Relaxed structures: P63mc GaN(0001)B on Fm-3m Li2O(111)

4 cells of GaN(0001)B on 4 of Li2O(111), with [11-20] along [10-1]; the film is strained by +1.4% and +1.4% in the plane and −0.6% along its normal. The learned potential PET-MAD placed the film on the substrate, for up to three pairs of terminations. DFT then relaxed up to 6 Å on each side of the interface, with the rest of the substrate held and the rest of the film rigid, and the same atoms of each slab alone.

The interface (36 Ga, 56 Li, 36 N and 28 O atoms), relaxed in r2SCAN+rVV10:
156
Lattice="6.4555 0 0 -3.2277 5.5906 0 0 0 53.76" pbc="T T F"
Li 0.002 1.861 6.773
Li 3.23 1.861 6.773
Li -1.612 4.657 6.773
Li 1.616 4.657 6.773
O -1.611 2.794 7.4
O 1.616 2.794 7.4
O -3.225 5.589 7.4
O 0.003 5.589 7.4
Li 1.618 0.932 8.059
Li 4.846 0.932 8.059
Li 0.004 3.727 8.059
Li 3.232 3.727 8.059
Li 1.614 2.793 9.371
Li 4.842 2.793 9.371
Li 0 5.588 9.371
Li 3.228 5.588 9.371
O 1.619 0.931 10.028
O 4.846 0.931 10.028
O 0.005 3.726 10.028
O 3.232 3.726 10.028
Li 0.001 1.862 10.675
Li 3.229 1.862 10.675
Li -1.613 4.657 10.675
Li 1.615 4.657 10.675
Li 1.614 0.932 11.98
Li 4.842 0.932 11.98
Li 0 3.727 11.98
Li 3.228 3.727 11.98
O 0 1.864 12.639
O 3.228 1.864 12.639
O -1.614 4.659 12.639
O 1.614 4.659 12.639
Li 0 0 13.298
Li 3.228 0 13.298
Li -1.614 2.795 13.298
Li 1.614 2.795 13.298
Li 0 1.864 14.615
Li 3.228 1.864 14.615
Li -1.614 4.659 14.615
Li 1.614 4.659 14.615
O 0 0 15.274
O 3.228 0 15.274
O -1.614 2.795 15.274
O 1.614 2.795 15.274
Li 1.614 0.932 15.933
Li 4.842 0.932 15.933
Li 0 3.727 15.933
Li 3.228 3.727 15.933
Li 0 0 17.251
Li 3.228 0 17.251
Li -1.614 2.795 17.251
Li 1.614 2.795 17.251
O 1.614 0.932 17.91
O 4.842 0.932 17.91
O 0 3.727 17.91
O 3.228 3.727 17.91
Li 0 1.864 18.569
Li 3.228 1.864 18.569
Li -1.614 4.659 18.569
Li 1.614 4.659 18.569
Li 1.612 0.931 19.875
Li 4.841 0.933 19.878
Li -0.002 3.728 19.875
Li 3.228 3.728 19.874
O 0.007 1.869 20.547
O 3.217 1.869 20.547
O 1.612 4.65 20.547
O -1.616 4.66 20.484
Li 3.238 0.008 21.177
Li 6.44 0.007 21.179
Li 1.613 2.797 21.189
Li 4.838 2.781 21.179
Li -1.615 4.661 22.349
Li -0.069 1.827 22.569
Li 3.29 1.824 22.571
Li 1.608 4.738 22.571
O -1.618 2.831 23.117
O -3.202 5.574 23.117
O -0.036 5.574 23.117
O 1.613 2.799 23.287
Li 1.608 0.6 23.933
Li -0.294 3.894 23.933
Li 3.499 3.888 23.921
Li 4.839 0.933 24.129
Ga 1.604 2.796 25.093
N 1.603 1.046 26.079
N 0.088 3.67 26.079
N 3.118 3.671 26.079
N 4.831 0.932 26.177
Ga -1.626 4.659 26.574
Ga -0.097 1.814 26.84
Ga 3.304 1.814 26.84
Ga 1.603 4.759 26.84
N -1.626 4.659 28.588
N -0.014 1.862 28.764
N 3.219 1.862 28.765
N 1.602 4.662 28.764
Ga 1.602 0.92 29.331
Ga -0.022 3.734 29.331
Ga 3.226 3.733 29.331
Ga 4.83 0.932 29.373
N 1.602 0.932 31.289
N 4.83 0.932 31.289
N -0.012 3.727 31.289
N 3.216 3.727 31.289
Ga -0.012 1.864 31.907
Ga 3.216 1.864 31.907
Ga -1.626 4.659 31.907
Ga 1.602 4.659 31.907
N -0.011 1.862 33.863
N 3.217 1.862 33.863
N -1.625 4.657 33.863
N 1.603 4.657 33.863
Ga 1.603 0.93 34.481
Ga 4.831 0.93 34.481
Ga -0.011 3.726 34.481
Ga 3.217 3.726 34.481
N 1.602 0.932 36.439
N 4.83 0.932 36.439
N -0.012 3.727 36.439
N 3.216 3.727 36.439
Ga -0.012 1.864 37.058
Ga 3.216 1.864 37.058
Ga -1.626 4.659 37.058
Ga 1.602 4.659 37.058
N -0.011 1.862 39.013
N 3.217 1.862 39.013
N -1.625 4.657 39.013
N 1.603 4.657 39.013
Ga 1.603 0.93 39.632
Ga 4.831 0.93 39.632
Ga -0.011 3.726 39.632
Ga 3.217 3.726 39.632
N 1.602 0.932 41.59
N 4.83 0.932 41.59
N -0.012 3.727 41.59
N 3.216 3.727 41.59
Ga -0.012 1.864 42.208
Ga 3.216 1.864 42.208
Ga -1.626 4.659 42.208
Ga 1.602 4.659 42.208
N 1.604 4.657 44.141
N -0.011 1.862 44.165
N 3.217 1.861 44.166
N -1.624 4.657 44.166
Ga 1.602 0.931 44.692
Ga 4.832 0.892 44.812
Ga 0.024 3.746 44.814
Ga 3.184 3.745 44.813
N 4.832 0.949 46.745
N -0.027 3.716 46.745
N 3.232 3.716 46.744
N 1.604 0.929 46.767
Ga -0.059 1.892 47.018
Ga 3.266 1.891 47.02
Ga -1.627 4.601 47.019

The strained slab of P63mc GaN(0001)B alone (36 Ga and 36 N atoms), relaxed in r2SCAN+rVV10:
72
Lattice="6.4555 0 0 -3.2277 5.5906 0 0 0 35.84" pbc="T T F"
Ga 1.6 2.796 6.979
N 1.6 1.06 7.926
N 0.097 3.663 7.926
N 3.103 3.664 7.926
N 4.827 0.932 8.034
Ga -1.628 4.659 8.283
Ga -0.118 1.804 8.667
Ga 3.318 1.804 8.667
Ga 1.6 4.779 8.668
N -1.628 4.659 10.374
N -0.013 1.865 10.596
N 3.212 1.865 10.596
N 1.6 4.657 10.596
Ga 1.6 0.912 11.138
Ga -0.031 3.737 11.138
Ga 3.231 3.737 11.138
Ga 4.827 0.932 11.183
N 1.599 0.932 13.104
N 4.827 0.932 13.104
N -0.015 3.727 13.104
N 3.213 3.727 13.104
Ga -0.015 1.864 13.723
Ga 3.213 1.864 13.723
Ga -1.629 4.659 13.723
Ga 1.599 4.659 13.723
N -0.014 1.862 15.678
N 3.214 1.862 15.678
N -1.628 4.657 15.678
N 1.6 4.657 15.678
Ga 1.6 0.93 16.297
Ga 4.828 0.93 16.297
Ga -0.014 3.726 16.297
Ga 3.214 3.726 16.297
N 1.599 0.932 18.255
N 4.827 0.932 18.255
N -0.015 3.727 18.255
N 3.213 3.727 18.255
Ga -0.015 1.864 18.873
Ga 3.213 1.864 18.873
Ga -1.629 4.659 18.873
Ga 1.599 4.659 18.873
N -0.014 1.862 20.829
N 3.214 1.862 20.829
N -1.628 4.657 20.829
N 1.6 4.657 20.829
Ga 1.6 0.93 21.447
Ga 4.828 0.93 21.447
Ga -0.014 3.726 21.447
Ga 3.214 3.726 21.447
N 1.599 0.932 23.405
N 4.827 0.932 23.405
N -0.015 3.727 23.405
N 3.213 3.727 23.405
Ga -0.015 1.864 24.023
Ga 3.213 1.864 24.023
Ga -1.629 4.659 24.023
Ga 1.599 4.659 24.023
N -0.014 1.862 25.981
N 3.214 1.861 25.981
N -1.627 4.657 25.981
N 1.601 4.657 25.956
Ga 1.599 0.931 26.507
Ga 4.828 0.892 26.627
Ga 0.021 3.746 26.629
Ga 3.181 3.745 26.628
N 1.601 0.929 28.582
N 4.83 0.948 28.56
N -0.03 3.716 28.561
N 3.229 3.716 28.56
Ga -0.062 1.892 28.834
Ga 3.263 1.891 28.835
Ga -1.63 4.601 28.834

The interface (36 Ga, 56 Li, 36 N and 28 O atoms), relaxed in r2SCAN+rVV10:
156
Lattice="6.4555 0 0 -3.2277 5.5906 0 0 0 56" pbc="T T F"
Li 0.002 1.861 7.168
Li 3.23 1.861 7.168
Li -1.612 4.657 7.168
Li 1.616 4.657 7.168
O -1.611 2.794 7.796
O 1.616 2.794 7.796
O -3.225 5.589 7.796
O 0.003 5.589 7.796
Li 1.618 0.932 8.454
Li 4.846 0.932 8.454
Li 0.004 3.727 8.454
Li 3.232 3.727 8.454
Li 1.614 2.793 9.766
Li 4.842 2.793 9.766
Li 0 5.588 9.766
Li 3.228 5.588 9.766
O 1.619 0.931 10.423
O 4.846 0.931 10.423
O 0.005 3.726 10.423
O 3.232 3.726 10.423
Li 0.001 1.862 11.07
Li 3.229 1.862 11.07
Li -1.613 4.657 11.07
Li 1.615 4.657 11.07
Li 1.614 0.932 12.375
Li 4.842 0.932 12.375
Li 0 3.727 12.375
Li 3.228 3.727 12.375
O 0 1.864 13.034
O 3.228 1.864 13.034
O -1.614 4.659 13.034
O 1.614 4.659 13.034
Li 0 0 13.693
Li 3.228 0 13.693
Li -1.614 2.795 13.693
Li 1.614 2.795 13.693
Li 0 1.864 15.011
Li 3.228 1.864 15.011
Li -1.614 4.659 15.011
Li 1.614 4.659 15.011
O 0 0 15.67
O 3.228 0 15.67
O -1.614 2.795 15.67
O 1.614 2.795 15.67
Li 1.614 0.932 16.328
Li 4.842 0.932 16.328
Li 0 3.727 16.328
Li 3.228 3.727 16.328
Li 0 0 17.646
Li 3.228 0 17.646
Li -1.614 2.795 17.646
Li 1.614 2.795 17.646
O 1.614 0.932 18.305
O 4.842 0.932 18.305
O 0 3.727 18.305
O 3.228 3.727 18.305
Li 0 1.864 18.964
Li 3.228 1.864 18.964
Li -1.614 4.659 18.964
Li 1.614 4.659 18.964
Li 1.613 0.931 20.279
Li 4.841 0.928 20.283
Li 0.002 3.729 20.283
Li 3.224 3.729 20.284
O 0 1.863 20.924
O 3.226 1.863 20.924
O -1.615 4.66 20.924
O 1.613 4.658 20.941
Li 0.001 0.002 21.603
Li 3.223 0.002 21.602
Li 1.612 2.791 21.602
Li 4.841 2.794 21.579
Li -0.031 1.881 22.923
Li 3.255 1.881 22.922
Li -1.616 4.623 22.921
Li 1.612 4.658 22.967
O 4.839 2.795 23.516
O 0.015 0.009 23.557
O 3.208 0.009 23.557
O 1.611 2.775 23.557
Li 1.612 0.93 24.134
Li 4.839 0.955 24.332
Li -0.024 3.714 24.332
Li 3.246 3.713 24.332
N 4.836 0.959 26.366
N -0.03 3.712 26.366
N 3.246 3.712 26.366
Ga 4.836 2.794 26.883
Ga 1.609 2.993 26.905
Ga 0.166 5.49 26.904
Ga 3.05 5.49 26.904
N 0.006 0.006 28.862
N 3.21 0.005 28.863
N 1.608 2.78 28.863
N 4.836 2.794 28.895
Ga 1.608 0.93 29.465
Ga 4.836 0.952 29.461
Ga -0.024 3.715 29.461
Ga 3.241 3.715 29.461
N 1.608 0.93 31.424
N 4.836 0.93 31.424
N -0.006 3.726 31.424
N 3.222 3.726 31.424
Ga 1.608 2.794 32.043
Ga 4.836 2.794 32.043
Ga -0.006 5.589 32.043
Ga 3.222 5.589 32.043
N 3.221 0 34.001
N 6.448 0 34.001
N 1.607 2.796 34.001
N 4.835 2.796 34.001
Ga 1.607 0.932 34.619
Ga 4.835 0.932 34.619
Ga -0.007 3.727 34.619
Ga 3.221 3.727 34.619
N 1.608 0.93 36.575
N 4.836 0.93 36.575
N -0.006 3.726 36.575
N 3.222 3.726 36.575
Ga 1.608 2.794 37.193
Ga 4.836 2.794 37.193
Ga -0.006 5.589 37.193
Ga 3.222 5.589 37.193
N 3.221 0 39.151
N 6.448 0 39.151
N 1.607 2.796 39.151
N 4.835 2.796 39.151
Ga 1.607 0.932 39.769
Ga 4.835 0.932 39.769
Ga -0.007 3.727 39.769
Ga 3.221 3.727 39.769
N 1.608 0.93 41.725
N 4.836 0.93 41.725
N -0.006 3.726 41.725
N 3.222 3.726 41.725
Ga 1.608 2.794 42.343
Ga 4.836 2.794 42.343
Ga -0.006 5.589 42.343
Ga 3.222 5.589 42.343
N 3.223 0.044 44.291
N 1.649 2.771 44.291
N 4.796 2.771 44.291
N 3.222 5.588 44.42
Ga -0.005 3.726 44.687
Ga 1.636 0.946 44.971
Ga 4.809 0.947 44.972
Ga 3.222 3.694 44.971
N -0.002 3.725 46.502
N 1.641 0.946 47.078
N 4.806 0.947 47.079
N 3.224 3.689 47.08
Ga 3.224 5.588 47.253
Ga -1.42 2.907 47.586
Ga 1.414 2.905 47.584
Ga -0.004 5.36 47.584
N 0 3.719 48.886

The strained slab of P63mc GaN(0001)B alone (36 Ga and 36 N atoms), relaxed in r2SCAN+rVV10:
72
Lattice="6.4555 0 0 -3.2277 5.5906 0 0 0 35.84" pbc="T T F"
N 4.828 0.963 6.689
N -0.042 3.71 6.689
N 3.242 3.71 6.689
Ga 4.828 2.794 7.173
Ga 1.6 3.042 7.218
Ga 0.201 5.465 7.218
Ga 2.999 5.465 7.218
N 0.002 0.007 9.168
N 3.199 0.007 9.168
N 1.6 2.775 9.168
N 4.828 2.793 9.207
Ga 1.601 0.93 9.772
Ga 4.828 0.956 9.762
Ga -0.036 3.712 9.762
Ga 3.237 3.712 9.762
N 1.601 0.93 11.729
N 4.829 0.93 11.729
N -0.013 3.725 11.729
N 3.215 3.725 11.729
Ga 1.601 2.793 12.347
Ga 4.829 2.793 12.347
Ga -0.013 5.588 12.347
Ga 3.215 5.588 12.347
N 3.214 -0.001 14.305
N 6.441 -0.001 14.305
N 1.6 2.795 14.305
N 4.828 2.795 14.305
Ga 1.6 0.931 14.924
Ga 4.827 0.931 14.924
Ga -0.014 3.727 14.924
Ga 3.214 3.727 14.924
N 1.601 0.93 16.879
N 4.829 0.93 16.879
N -0.013 3.725 16.879
N 3.215 3.725 16.879
Ga 1.601 2.793 17.498
Ga 4.829 2.793 17.498
Ga -0.013 5.588 17.498
Ga 3.215 5.588 17.498
N 3.214 -0.001 19.456
N 6.441 -0.001 19.456
N 1.6 2.795 19.456
N 4.828 2.795 19.456
Ga 1.6 0.931 20.074
Ga 4.827 0.931 20.074
Ga -0.014 3.727 20.074
Ga 3.214 3.727 20.074
N 1.601 0.93 22.03
N 4.829 0.93 22.03
N -0.013 3.725 22.03
N 3.215 3.725 22.03
Ga 1.601 2.793 22.648
Ga 4.829 2.793 22.648
Ga -0.013 5.588 22.648
Ga 3.215 5.588 22.648
N 3.216 0.043 24.596
N 1.642 2.77 24.596
N 4.789 2.77 24.596
N 3.215 5.588 24.725
Ga -0.012 3.725 24.992
Ga 1.629 0.945 25.276
Ga 4.802 0.946 25.277
Ga 3.215 3.693 25.276
N -0.009 3.724 26.807
N 1.634 0.945 27.383
N 4.799 0.946 27.384
N 3.217 3.688 27.384
Ga 3.217 5.588 27.558
Ga -1.427 2.906 27.89
Ga 1.407 2.905 27.889
Ga -0.011 5.36 27.889
N -0.007 3.718 29.191
